Relaxed structures from a DFT study of an O dangling bond (backed by two Hf) near the interface of amorphous HfO2 on monolayer WS2

They can include metastable forms and reference structures, such as a clean host or a free molecule. Learned potentials proposed many of the starting structures, and made any amorphous part.

A periodic cell (H7Hf46O96S32W16, net moment 1 μB), relaxed in HSE06+D3(BJ):
197
Lattice="12.6808 0 0 0 10.9819 0 0 0 19.6542" pbc="T T T"
S 1.439 1.412 1.543
S 7.755 1.414 1.529
S 10.95 1.418 1.543
S 12.542 4.149 1.54
S 6.175 4.158 1.547
S 9.367 4.151 1.541
S 1.446 6.894 1.536
S 7.765 6.897 1.534
S 10.952 6.885 1.516
S 3.033 9.659 1.542
S 9.363 9.658 1.537
S 12.549 9.651 1.508
S 4.591 1.418 1.555
S 3.019 4.154 1.571
S 4.59 6.918 1.577
S 6.18 9.656 1.558
W 3.012 0.499 3.105
W 6.182 0.501 3.1
W 9.348 0.503 3.074
W 12.533 0.484 3.082
W 1.432 3.235 3.11
W 4.604 3.242 3.112
W 7.77 3.245 3.08
W 10.95 3.248 3.095
W 3.018 5.987 3.111
W 6.189 5.99 3.099
W 9.362 5.991 3.079
W 12.536 5.986 3.083
W 1.441 8.729 3.074
W 4.604 8.742 3.112
W 7.768 8.728 3.081
W 10.967 8.721 3.055
S 1.41 1.395 4.641
S 7.77 1.419 4.636
S 10.925 1.402 4.627
S 6.2 4.161 4.647
S 9.357 4.164 4.635
S 12.528 4.169 4.645
S 1.432 6.908 4.642
S 7.783 6.907 4.637
S 10.949 6.907 4.626
S 3.006 9.644 4.649
S 9.376 9.626 4.585
S 12.54 9.627 4.609
S 4.598 1.41 4.66
S 3.021 4.157 4.667
S 4.61 6.905 4.658
S 6.2 9.65 4.656
H 9.063 10.09 6.697
H 8.95 3.419 7.171
O 11.811 10.68 7.247
O 2.443 2.033 7.252
O 11.996 2.581 7.372
H 6.234 5.425 7.45
O 12.392 7.552 7.401
O 9.082 10.781 7.364
Hf 10.647 1.215 7.561
O 1.53 4.741 7.633
O 6.668 6.284 7.564
O 3.581 6.601 7.65
O 5.267 3.873 7.813
O 4.261 9.795 7.824
O 8.872 2.81 7.918
O 1.86 9.792 7.98
Hf 3.052 0.52 8.338
O 5.122 1.087 8.274
Hf 3.529 4.714 8.294
Hf 0.99 2.838 8.365
O 10.912 4.983 8.351
Hf 12.589 9.35 8.419
O 7.506 8.966 8.507
Hf 0.003 5.78 8.56
Hf 3.199 8.225 8.612
Hf 6.529 2.59 8.675
Hf 5.928 10.208 8.857
O 1.221 7.508 9.026
O 7.446 0.668 9.265
O 0.983 1.091 9.316
Hf 7.138 7.035 9.271
O 10.655 8.831 9.407
Hf 9.049 10.046 9.415
O 10.415 0.71 9.454
O 9.033 6.41 9.469
O 2.903 3.189 9.608
O 7.418 4.376 9.588
Hf 9.537 4.388 9.647
O 5.231 8.079 9.576
O 0.499 4.242 9.902
O 3.659 5.514 10.186
O 3.118 0.177 10.342
O 12.138 6.532 10.445
O 0.397 9.696 10.386
O 5.901 2.527 10.544
O 11.048 3.184 10.611
O 2.971 8.252 10.725
O 5.743 10.554 10.791
Hf 10.162 7.339 10.948
O 8.406 8.533 10.87
O 8.505 2.637 11.038
O 6.417 6.208 11.093
Hf 1.126 0.514 11.213
Hf 0.812 7.924 11.188
Hf 10.258 1.553 11.344
Hf 4.545 6.973 11.294
O 8.828 10.916 11.328
Hf 7.055 1.056 11.443
O 10.211 5.335 11.401
Hf 2.908 3.975 11.477
Hf 6.787 4.148 11.583
Hf 12.146 4.66 11.651
Hf 3.999 10.204 11.882
O 1.464 5.4 11.977
O 1.751 2.289 12.12
O 11.587 8.243 12.138
O 11.997 0.756 12.219
O 4.841 4.212 12.319
O 5.144 8.588 12.499
O 2.042 10.231 12.507
Hf 8.229 9.29 12.781
O 9.235 7.391 13.011
O 1.471 7.872 13.034
O 4.519 0.645 13.054
O 6.829 2.422 13.062
O 8.144 4.677 13.056
O 3.717 6.523 13.141
O 7.089 10.86 13.192
O 9.769 1.69 13.321
O 12.269 3.578 13.386
O 9.918 9.823 13.543
O 2.744 4.019 13.704
O 12.156 6.148 13.674
Hf 1.747 6.062 13.997
Hf 11.015 7.939 14.074
Hf 11.144 0.357 14.161
Hf 1.287 2.592 14.162
O 5.986 5.947 14.211
Hf 8.506 3.022 14.303
Hf 4.976 7.728 14.345
Hf 8.02 6.287 14.419
O 7.138 8.309 14.401
Hf 1.572 9.44 14.396
Hf 5.876 0.898 14.465
Hf 4.603 4.465 14.464
O 12.218 9.581 14.549
O 1.667 0.531 14.686
O 3.526 9.094 14.853
O 4.758 2.501 15.158
Hf 11.535 4.782 15.194
O 9.968 6.181 15.154
O 0.91 4.554 15.341
O 12.407 1.757 15.366
O 1.322 7.528 15.383
O 10.156 3.275 15.474
O 7.786 4.538 15.534
O 3.411 5.84 15.481
O 7.496 1.792 15.556
O 5.675 10.307 15.687
O 10.153 0.536 15.834
O 9.922 8.707 15.902
O 2.231 2.584 16.125
O 5.204 7.804 16.374
O 11.957 6.524 16.45
O 7.815 6.945 16.5
O 5.255 4.51 16.613
Hf 7.025 8.902 16.599
Hf 1.253 0.715 16.732
O 1.618 9.663 16.654
Hf 3.858 9.501 16.863
Hf 11.194 2.082 17.056
Hf 4.203 2.45 17.118
Hf 10.15 7.115 17.136
O 11.8 4.071 17.176
O 8.045 10.512 17.186
O 3.308 0.527 17.319
Hf 1.195 3.975 17.31
Hf 0.803 7.716 17.259
O 12.041 0.123 17.428
Hf 7.173 5.072 17.35
Hf 10.233 10.179 17.378
Hf 7.719 1.551 17.525
Hf 3.772 5.98 17.458
O 3.03 7.905 17.817
O 5.775 1.573 17.938
O 1.607 5.913 17.863
O 0.521 2.205 18.027
O 11.598 8.453 17.951
O 3.218 3.991 18.058
O 9.714 1.267 18.211
O 7.799 3.435 18.151
O 9.135 5.663 18.249
O 5.61 9.438 18.161
O 8.971 8.517 18.298
O 5.633 6.074 18.536
H 5.797 10.304 18.541
H 9.504 4.881 18.665
H 5.785 6.838 19.096
H 8.874 8.37 19.239

A periodic cell (H7Hf46O96S32W16, charge +1), relaxed in HSE06+D3(BJ):
197
Lattice="12.6808 0 0 0 10.9819 0 0 0 19.6542" pbc="T T T"
S 1.409 1.504 1.527
S 4.563 1.512 1.538
S 7.727 1.507 1.514
S 10.922 1.512 1.53
S 6.149 4.246 1.535
S 9.336 4.24 1.532
S 12.511 4.238 1.525
S 1.417 6.984 1.519
S 7.737 6.985 1.518
S 10.921 6.973 1.5
S 12.52 9.745 1.488
S 3.004 9.752 1.521
S 6.151 9.752 1.539
S 9.335 9.752 1.512
S 2.99 4.247 1.556
S 4.562 7.008 1.558
W 10.938 8.812 3.032
W 2.983 0.592 3.086
W 6.153 0.593 3.084
W 9.319 0.594 3.056
W 12.504 0.576 3.067
W 1.403 3.327 3.093
W 4.575 3.334 3.097
W 7.742 3.335 3.07
W 10.92 3.34 3.083
W 2.989 6.079 3.096
W 6.16 6.081 3.083
W 9.333 6.081 3.067
W 12.506 6.076 3.065
W 1.412 8.822 3.053
W 4.575 8.835 3.091
W 7.74 8.819 3.058
S 1.382 1.488 4.623
S 4.569 1.501 4.643
S 7.742 1.506 4.622
S 10.895 1.493 4.613
S 6.169 4.253 4.633
S 9.327 4.256 4.625
S 12.5 4.26 4.631
S 1.4 7.002 4.625
S 4.582 7.001 4.639
S 7.752 7.002 4.619
S 10.922 7.001 4.609
S 2.977 9.737 4.628
S 6.173 9.74 4.635
S 9.348 9.714 4.56
S 12.512 9.714 4.589
S 2.992 4.247 4.651
H 9.09 10.079 6.684
H 8.87 3.461 7.188
O 11.774 10.77 7.172
O 2.399 1.9 7.297
O 11.969 2.608 7.438
H 6.207 5.404 7.406
O 9.065 10.761 7.361
Hf 10.569 1.278 7.522
O 1.502 4.603 7.649
O 6.67 6.24 7.552
O 3.583 6.491 7.642
O 5.242 3.797 7.826
O 4.341 9.732 7.755
O 8.802 2.806 7.899
O 0.183 7.675 7.968
O 1.918 9.739 8.036
O 5.173 1.03 8.241
Hf 3.172 0.442 8.314
Hf 3.504 4.617 8.308
O 10.838 4.927 8.335
Hf 0.975 2.7 8.432
Hf 3.293 8.167 8.543
O 7.553 8.896 8.517
Hf 12.625 5.603 8.558
Hf 12.627 9.757 8.574
Hf 6.556 2.566 8.674
Hf 6 10.149 8.824
O 1.258 7.391 8.92
O 7.471 0.636 9.257
O 0.735 0.866 9.315
Hf 7.144 6.952 9.273
O 10.432 0.709 9.419
O 10.729 8.886 9.412
Hf 9.079 10.025 9.405
O 9.051 6.394 9.479
O 5.237 8.037 9.547
O 2.832 3.085 9.642
O 7.402 4.393 9.601
Hf 9.508 4.364 9.71
O 0.452 4.172 9.911
O 3.696 5.399 10.193
O 3.106 0.17 10.316
O 12.144 6.479 10.395
O 5.91 2.495 10.536
O 0.467 9.619 10.535
O 2.919 8.098 10.611
O 11.031 3.174 10.653
O 5.771 10.509 10.75
Hf 10.187 7.335 10.943
O 8.452 8.522 10.873
O 8.512 2.618 11.001
O 6.399 6.186 11.111
Hf 0.825 7.803 11.216
Hf 1.153 0.472 11.273
Hf 10.273 1.517 11.349
Hf 4.52 6.936 11.284
O 8.847 10.903 11.319
Hf 7.063 1.026 11.439
O 10.219 5.336 11.427
Hf 2.922 3.927 11.515
Hf 6.773 4.118 11.606
Hf 12.135 4.635 11.697
Hf 4.053 10.241 11.881
O 1.467 5.387 11.956
O 1.757 2.255 12.143
O 11.614 8.167 12.148
O 12.012 0.723 12.224
O 4.846 4.142 12.349
O 5.081 8.567 12.477
O 2.13 10.233 12.542
Hf 8.258 9.266 12.782
O 4.603 0.701 12.985
O 8.154 4.654 13.046
O 9.251 7.372 13.016
O 1.504 7.854 13.035
O 6.871 2.396 13.055
O 3.724 6.471 13.128
O 7.101 10.826 13.184
O 9.787 1.67 13.316
O 12.277 3.543 13.404
O 9.95 9.796 13.534
O 2.738 4.001 13.711
O 12.18 6.106 13.67
Hf 1.756 6.035 14.013
Hf 11.026 7.906 14.092
Hf 11.159 0.333 14.177
Hf 1.293 2.566 14.196
O 5.99 5.915 14.207
Hf 8.527 3.007 14.308
Hf 4.982 7.698 14.339
Hf 8.025 6.266 14.412
O 7.13 8.279 14.371
Hf 1.595 9.419 14.411
Hf 5.914 0.887 14.475
Hf 4.609 4.44 14.487
O 12.237 9.554 14.544
O 1.674 0.51 14.7
O 3.545 9.074 14.864
O 9.976 6.153 15.148
O 4.761 2.464 15.164
Hf 11.544 4.758 15.215
O 12.415 1.734 15.384
O 0.919 4.529 15.358
O 1.334 7.504 15.384
O 10.169 3.25 15.485
O 7.792 4.516 15.527
O 3.42 5.828 15.481
O 7.513 1.772 15.555
O 5.69 10.296 15.683
O 10.162 0.512 15.84
O 9.925 8.685 15.898
O 2.235 2.558 16.142
O 11.961 6.518 16.432
O 5.219 7.786 16.36
O 7.825 6.924 16.483
O 5.257 4.485 16.61
Hf 7.039 8.88 16.595
O 1.625 9.637 16.657
Hf 1.259 0.688 16.753
Hf 3.876 9.476 16.872
Hf 11.201 2.06 17.074
Hf 4.21 2.418 17.131
Hf 10.151 7.096 17.136
O 11.806 4.056 17.191
O 8.055 10.495 17.176
O 3.315 0.5 17.332
Hf 1.202 3.951 17.332
Hf 7.18 5.054 17.347
Hf 0.808 7.696 17.264
O 12.045 0.098 17.436
Hf 10.234 10.157 17.389
Hf 7.728 1.53 17.534
Hf 3.776 5.955 17.468
O 3.042 7.88 17.816
O 5.786 1.552 17.942
O 1.609 5.893 17.867
O 0.521 2.181 18.041
O 11.598 8.427 17.952
O 7.811 3.417 18.141
O 3.225 3.968 18.064
O 9.72 1.238 18.219
O 9.13 5.65 18.247
O 5.633 9.391 18.158
O 8.963 8.496 18.289
O 5.638 6.056 18.529
H 5.827 10.234 18.582
H 9.495 4.88 18.687
H 5.788 6.812 19.102
H 8.84 8.327 19.224

A periodic cell (H15Hf92O192S64W32, charge +1), relaxed in HSE06+D3(BJ):
395
Lattice="12.6809 10.9819 0 -12.6808 10.9819 0 0 0 19.6542" pbc="T T T"
S 1.339 1.428 1.539
S -3.412 4.162 1.515
S -0.234 4.165 1.523
S -5.018 6.922 1.503
S -1.827 6.907 1.492
S 1.35 6.914 1.519
S 7.672 6.913 1.529
S -9.752 9.681 1.529
S -6.603 9.683 1.543
S -3.42 9.69 1.523
S -0.231 9.677 1.494
S 2.933 9.676 1.524
S 6.083 9.67 1.544
S 9.265 9.677 1.533
S -8.187 12.42 1.547
S -5.019 12.419 1.528
S -1.83 12.424 1.548
S 1.336 12.413 1.532
S 4.493 12.414 1.531
S 7.662 12.409 1.511
S 10.857 12.415 1.538
S -0.244 15.147 1.537
S -6.599 15.155 1.543
S -3.411 15.151 1.547
S 6.076 15.153 1.518
S -1.83 17.886 1.516
S 1.34 17.897 1.525
S 4.484 17.918 1.547
S -0.234 20.656 1.504
S 2.92 4.17 1.561
S 4.493 6.931 1.56
S 2.912 15.153 1.551
W -3.427 6.006 3.044
W -1.817 8.744 3.032
W -0.245 0.504 3.083
W -1.829 3.271 3.077
W 1.333 3.254 3.101
W -6.594 6.007 3.066
W -0.243 6.003 3.061
W 2.919 6.006 3.098
W 6.09 6.008 3.09
W -5.015 8.747 3.059
W 1.341 8.748 3.058
W 7.668 8.746 3.072
W -8.178 8.759 3.091
W 4.504 8.759 3.094
W -9.768 11.5 3.098
W -6.597 11.502 3.093
W -3.431 11.505 3.075
W -0.245 11.485 3.076
W 2.914 11.499 3.088
W 6.083 11.501 3.08
W 9.249 11.506 3.066
W -8.176 14.243 3.104
W -5.009 14.245 3.084
W -1.829 14.249 3.101
W 1.333 14.235 3.099
W 4.505 14.241 3.086
W 7.67 14.244 3.057
W -3.418 16.991 3.082
W -0.245 16.985 3.076
W 2.918 16.987 3.091
W -1.813 19.723 3.051
W 1.341 19.731 3.064
S 1.315 1.417 4.64
S -3.429 4.188 4.61
S -0.253 4.193 4.631
S -5.002 6.921 4.606
S -1.847 6.92 4.582
S 1.33 6.926 4.625
S 4.509 6.927 4.644
S 7.679 6.929 4.631
S -3.409 9.636 4.572
S -0.243 9.639 4.593
S 9.274 9.647 4.576
S -9.77 9.659 4.636
S -6.58 9.662 4.638
S 2.909 9.664 4.632
S 6.098 9.671 4.641
S -5.011 12.416 4.637
S -1.847 12.397 4.633
S 1.319 12.394 4.631
S 4.503 12.412 4.638
S 7.667 12.423 4.62
S 10.826 12.415 4.616
S -6.584 15.165 4.642
S -3.424 15.166 4.641
S -0.243 15.171 4.642
S 2.93 15.156 4.646
S 6.099 15.164 4.618
S -1.827 17.91 4.625
S 1.336 17.908 4.631
S 4.515 17.902 4.63
S -0.237 20.624 4.606
S 2.921 4.177 4.656
S -8.18 12.41 4.652
H -3.618 10.107 6.699
H 9.079 10.104 6.681
H -1.414 7.401 6.955
H -3.797 3.481 7.161
O 11.794 10.809 7.157
O 2.501 12.956 7.224
H -3.685 14.403 7.185
O -0.784 10.647 7.291
O -10.284 12.97 7.307
O -0.701 2.63 7.403
H 6.239 5.433 7.434
O -0.558 7.479 7.383
O -3.526 10.779 7.379
O 9.082 10.793 7.352
O -0.618 13.561 7.376
H 6.288 16.42 7.449
Hf 10.577 12.293 7.515
O -5.967 6.298 7.578
O 6.706 6.272 7.553
Hf -1.943 12.167 7.566
O 1.579 15.717 7.613
O 3.64 17.606 7.636
O 1.537 4.676 7.671
O 3.593 6.534 7.675
O 4.303 9.744 7.835
O -8.315 9.832 7.77
O -7.388 14.835 7.843
O 5.299 14.858 7.81
O -3.775 13.809 7.943
O 8.837 13.815 7.878
O 1.9 9.722 7.961
O 0.238 18.748 7.987
O -10.731 9.845 8.06
Hf 3.54 4.657 8.325
Hf 3.089 11.435 8.316
Hf -9.476 11.544 8.343
O 5.157 12.044 8.261
O -7.466 12.089 8.256
Hf 1.085 13.787 8.334
Hf 3.581 15.721 8.295
O -1.763 15.955 8.292
Hf 0.952 2.795 8.44
O -1.723 4.994 8.405
Hf -0.036 9.254 8.419
O -5.092 8.961 8.516
O 7.547 8.95 8.51
Hf 0.005 16.667 8.55
Hf 0.067 5.787 8.6
Hf 3.238 8.169 8.637
Hf -9.353 8.274 8.568
Hf -0.025 20.829 8.585
Hf -6.061 13.604 8.684
Hf 6.55 13.564 8.671
Hf -6.65 10.217 8.84
Hf 5.97 10.19 8.851
O 1.31 18.457 8.938
O 1.271 7.481 9.079
O 0.741 0.944 9.33
Hf -5.487 7.028 9.293
Hf 7.18 7.008 9.266
O -5.168 11.66 9.27
O 7.48 11.654 9.259
O 1.059 12.062 9.306
O -1.971 8.828 9.436
Hf -3.56 10.052 9.437
Hf 9.084 10.059 9.396
O 10.452 11.721 9.412
O -3.579 17.412 9.443
O -1.934 19.915 9.41
O -3.597 6.429 9.492
O -2.207 11.7 9.464
O 2.895 3.104 9.646
O 5.277 8.028 9.576
O -7.4 8.126 9.564
O 2.926 14.204 9.594
O -5.218 15.403 9.595
O 7.451 15.384 9.6
Hf -3.103 4.406 9.69
Hf -3.112 15.38 9.651
O 0.532 4.226 9.941
O 0.511 15.223 9.876
O 3.706 5.46 10.208
O 3.73 16.496 10.185
O 3.172 11.131 10.324
O -9.554 11.219 10.34
O 0.449 9.688 10.367
O -0.495 17.517 10.387
O -0.491 6.527 10.487
O -6.72 13.527 10.544
O 5.933 13.509 10.54
O 0.486 20.662 10.548
O -1.596 3.194 10.643
O -1.597 14.19 10.616
O 2.968 19.18 10.645
O 3.046 8.244 10.755
O 5.797 10.532 10.785
O -6.894 10.581 10.763
O 8.47 8.541 10.86
O -4.222 8.55 10.891
Hf -2.465 18.353 10.923
Hf -2.462 7.35 10.98
O -4.128 13.641 11.021
O 8.546 13.621 11.022
O -6.242 6.233 11.104
O 6.48 6.209 11.117
Hf 0.878 7.928 11.197
Hf 1.179 11.49 11.206
Hf 0.857 18.847 11.22
Hf 4.599 6.945 11.313
O -3.8 10.937 11.34
O 8.873 10.924 11.313
Hf -11.504 11.511 11.279
Hf -2.37 12.549 11.349
Hf 10.298 12.533 11.342
Hf 4.568 17.987 11.291
O -2.432 5.346 11.43
Hf 7.093 12.037 11.435
Hf -5.577 12.052 11.45
O -2.418 16.349 11.395
Hf 2.958 3.955 11.519
Hf 2.959 14.97 11.477
Hf -5.841 15.141 11.607
Hf 6.818 15.134 11.585
Hf -0.492 4.668 11.692
Hf -0.501 15.654 11.66
Hf 4.049 10.178 11.871
Hf -8.61 10.283 11.892
O 1.502 16.425 11.944
O 1.52 5.378 12.004
O 1.81 13.276 12.106
O -1.04 19.188 12.14
O -0.645 0.764 12.234
O 1.785 2.295 12.159
O -1.034 8.257 12.157
O -0.628 11.748 12.21
O -7.782 15.196 12.343
O 4.878 15.183 12.324
O -7.547 8.628 12.496
O 5.208 8.572 12.496
O 2.085 10.221 12.496
O -10.532 10.282 12.554
Hf -4.39 9.306 12.796
Hf 8.275 9.293 12.774
O -4.503 4.684 13.05
O -3.389 7.405 13.025
O 1.533 7.864 13.047
O 4.57 11.612 13.037
O -8.065 11.716 13.016
O -3.401 18.384 13.011
O 1.532 18.882 13.04
O -5.778 13.418 13.069
O 6.874 13.407 13.052
O -4.472 15.669 13.064
O 3.762 17.512 13.129
O 3.772 6.515 13.165
O -5.551 10.865 13.192
O 7.142 10.867 13.187
O -2.852 12.691 13.322
O 9.809 12.678 13.316
O -0.373 3.577 13.418
O -0.356 14.569 13.376
O -2.701 9.838 13.55
O 9.968 9.827 13.533
O 2.802 4.012 13.729
O -0.479 6.143 13.675
O 2.774 15.028 13.691
O -0.464 17.135 13.676
Hf 1.802 6.063 14.017
Hf 1.79 17.057 14.004
Hf -1.606 7.943 14.091
Hf -1.627 18.928 14.08
Hf 1.329 2.605 14.205
O -6.656 5.958 14.208
O 6.041 5.953 14.225
Hf -1.474 11.35 14.161
Hf 11.18 11.348 14.172
Hf 1.339 13.577 14.156
Hf -7.661 7.742 14.346
Hf -4.112 14.021 14.315
Hf 8.547 14.01 14.302
Hf -4.619 6.294 14.415
Hf 5.034 7.737 14.351
O -5.508 8.316 14.387
O 7.19 8.318 14.404
Hf 1.624 9.44 14.396
Hf -4.608 17.282 14.426
Hf 1.624 20.442 14.419
Hf 4.656 4.476 14.494
Hf -6.736 11.904 14.483
Hf 5.916 11.883 14.454
Hf 4.644 15.459 14.464
O -0.414 20.575 14.536
O -0.409 9.589 14.563
O -10.964 11.529 14.718
O 1.714 11.519 14.674
O -9.106 9.107 14.873
O 3.577 9.098 14.851
O 4.801 13.49 15.146
Hf -1.106 4.785 15.205
O -2.673 6.18 15.157
O -7.875 13.485 15.183
Hf -1.092 15.777 15.208
O -2.657 17.178 15.154
O 0.96 15.546 15.343
O -0.232 1.76 15.389
O 0.955 4.557 15.359
O 1.37 7.533 15.392
O -0.22 12.753 15.363
O 1.367 18.521 15.387
O -2.486 3.277 15.481
O -4.856 4.544 15.527
O 3.452 5.837 15.505
O 7.536 12.779 15.549
O -2.466 14.27 15.482
O -4.84 15.532 15.543
O 3.457 16.841 15.475
O -5.13 12.79 15.565
O -6.956 10.325 15.686
O 5.723 10.312 15.678
O -2.473 11.53 15.829
O 10.193 11.525 15.843
O -2.722 8.713 15.897
O 9.983 8.717 15.904
O 2.281 13.574 16.114
O 2.273 2.592 16.157
O -0.684 6.546 16.44
O -7.426 7.818 16.371
O 5.253 7.813 16.379
O -4.823 6.952 16.489
O 7.87 6.959 16.505
O -0.673 17.511 16.459
Hf -5.602 8.912 16.599
Hf 7.071 8.913 16.601
O -7.376 15.502 16.629
O 5.295 15.502 16.605
O -11.022 9.672 16.667
O 1.667 9.67 16.652
Hf 1.303 11.702 16.725
Hf -11.387 11.706 16.763
Hf -8.771 9.511 16.877
Hf 3.905 9.506 16.863
Hf -1.449 2.094 17.07
Hf -2.494 7.122 17.134
Hf -1.433 13.07 17.06
Hf -8.433 13.436 17.143
Hf 4.251 13.436 17.111
Hf -2.478 18.108 17.144
O -0.842 4.086 17.186
O -4.585 10.53 17.173
O 8.092 10.52 17.188
O -0.825 15.06 17.184
Hf 1.236 3.988 17.334
Hf -5.467 5.081 17.345
Hf 0.845 7.728 17.265
O -9.329 11.515 17.345
O 3.356 11.517 17.31
Hf 1.249 14.96 17.311
Hf 0.852 18.704 17.268
Hf -2.403 10.188 17.37
Hf 10.276 10.188 17.387
O -0.591 11.113 17.423
O 12.08 11.116 17.447
Hf -5.458 16.069 17.36
Hf 3.817 5.989 17.48
Hf -4.913 12.546 17.54
Hf 7.761 12.541 17.52
Hf 3.817 16.968 17.46
O 3.075 7.914 17.822
O 3.08 18.894 17.82
O 1.644 5.926 17.878
O 5.818 12.558 17.934
O 1.661 16.899 17.864
O 0.554 2.22 18.049
O -1.049 8.464 17.951
O -6.857 12.559 17.953
O 0.577 13.189 18.024
O -1.03 19.439 17.96
O 3.264 4.003 18.078
O 7.836 14.425 18.144
O 3.269 14.975 18.055
O -3.512 5.673 18.247
O -7.011 9.444 18.159
O 5.656 9.457 18.157
O -2.917 12.258 18.21
O 9.751 12.259 18.217
O -4.837 14.43 18.16
O -3.684 8.527 18.282
O 9.026 8.527 18.301
O -3.495 16.654 18.253
O -7.005 6.084 18.533
O 5.683 6.092 18.545
H -6.824 10.309 18.545
H 5.839 10.327 18.529
H -3.144 4.892 18.666
H -3.128 15.874 18.675
H -6.846 6.848 19.093
H 5.842 6.855 19.106
H -3.795 8.387 19.223
H 8.929 8.39 19.244
